Relaxed crystal structures

LiBe2AlTe4 (I-42m), relaxed in r2SCAN+rVV10:
{"group": "I-42m", "cell": {"a": 5.873, "c": 11.861}, "sites": [["Be", "4d", 0, 0.5, 0.25], ["Li", "2a", 0, 0, 0], ["Al", "2b", 0, 0, 0.5], ["Te", "8i", 0.2486, 0.2486, 0.3643]]}
